Relaxed structures: I41/amd Sn(100) on P21/c MoO2(010)

3 cells of Sn(100) on 2 of MoO2(010), with [010] along [101]; the film is strained by +1.5% and −4.8% in the plane and +2.0% along its normal. The learned potential PET-MAD placed the film on the substrate, for up to three pairs of terminations. DFT then relaxed up to 6 Å on each side of the interface, with the rest of the substrate held and the rest of the film rigid, and the same atoms of each slab alone.

The interface (Mo20O40Sn24), relaxed in r2SCAN+rVV10:
84
Lattice="-2.6986 4.8711 0 -8.3689 -4.8711 0 0 0 38.4" pbc="T T F"
O -10.906 0.01 7.629
O -5.372 0.01 7.629
O -9.224 -2.168 7.923
O -6.389 2.703 7.923
Mo -6.162 1.095 8.976
Mo -0.628 1.095 8.976
Mo -10.336 -1.106 9.072
Mo -4.802 -1.106 9.072
O -5.134 -2.933 9.841
O -2.299 1.939 9.841
O -6.543 -0.635 9.906
O -3.707 4.236 9.906
O -7.916 -3.039 10.299
O -5.081 1.832 10.299
O -9.168 -0.439 10.37
O -3.635 -0.439 10.37
Mo -6.308 -3.488 11.392
Mo -3.473 1.383 11.392
Mo -7.615 -1.392 11.452
Mo -4.78 3.479 11.452
O -7.432 0.439 12.333
O -1.898 0.439 12.333
O -5.983 -1.836 12.446
O -3.148 3.035 12.446
O -7.412 -4.286 12.752
O -8.861 -1.997 12.84
O -4.577 0.585 12.752
O -6.026 2.874 12.84
Mo -6.203 1.039 13.794
Mo -0.669 1.039 13.794
Mo -10.399 -1.039 13.87
Mo -4.865 -1.039 13.87
O -5.051 -2.884 14.779
O -2.215 1.987 14.779
O -6.515 -0.609 14.88
O -3.68 4.262 14.88
O -7.926 -3.045 15.215
O -5.091 1.827 15.215
O -9.176 -0.453 15.322
O -3.641 -0.454 15.322
Mo -6.28 -3.465 16.208
Mo -3.445 1.406 16.208
Mo -7.609 -1.403 16.295
Mo -4.772 3.468 16.295
O -7.39 0.461 17.192
O -1.856 0.462 17.189
O -5.943 -1.831 17.317
O -3.106 3.04 17.317
O -7.369 -4.231 17.691
O -4.534 0.639 17.69
O -8.792 -1.936 17.821
O -5.958 2.932 17.82
Mo -6.254 1.027 18.57
Mo -0.721 1.028 18.568
Mo -10.46 -1.001 18.714
Mo -4.928 -1.005 18.711
O -6.681 -0.635 19.645
O -1.157 -0.636 19.634
O -7.426 2.091 19.752
O -1.888 2.09 19.751
Sn -9.869 0.594 21.511
Sn -4.421 0.554 21.543
Sn -7.258 -1.082 21.682
Sn -4.355 3.831 21.692
Sn -1.724 2.123 21.907
Sn -7.157 2.164 21.904
Sn -10.007 0.504 24.496
Sn -4.284 0.626 24.526
Sn -7.073 -0.989 24.761
Sn -4.414 3.756 24.778
Sn -7.203 2.135 24.87
Sn -1.459 2.277 24.867
Sn -7.285 -1.141 27.768
Sn -4.495 0.483 27.768
Sn -9.808 0.637 27.769
Sn -1.705 2.107 27.768
Sn -7.019 2.261 27.769
Sn -4.229 3.885 27.769
Sn -7.097 -1.008 30.744
Sn -9.992 0.511 30.747
Sn -4.307 0.616 30.744
Sn -7.203 2.135 30.747
Sn -1.518 2.239 30.744
Sn -4.413 3.758 30.747

The strained slab of I41/amd Sn(100) alone (Sn24), relaxed in r2SCAN+rVV10:
24
Lattice="-2.6986 4.8711 0 -8.3689 -4.8711 0 0 0 22.4" pbc="T T F"
Sn -7.169 -1.033 6.815
Sn -9.994 0.515 6.816
Sn -4.38 0.591 6.815
Sn -7.204 2.138 6.816
Sn -1.59 2.214 6.815
Sn -4.415 3.762 6.816
Sn -7.186 -1.055 9.714
Sn -9.982 0.537 9.715
Sn -4.396 0.569 9.714
Sn -7.192 2.16 9.715
Sn -1.606 2.192 9.714
Sn -4.402 3.784 9.715
Sn -7.321 -1.149 12.684
Sn -4.532 0.475 12.684
Sn -9.845 0.63 12.686
Sn -1.742 2.099 12.684
Sn -7.055 2.253 12.686
Sn -4.266 3.877 12.686
Sn -7.134 -1.016 15.66
Sn -10.029 0.503 15.664
Sn -4.344 0.608 15.66
Sn -7.239 2.127 15.664
Sn -1.554 2.232 15.66
Sn -4.45 3.751 15.664
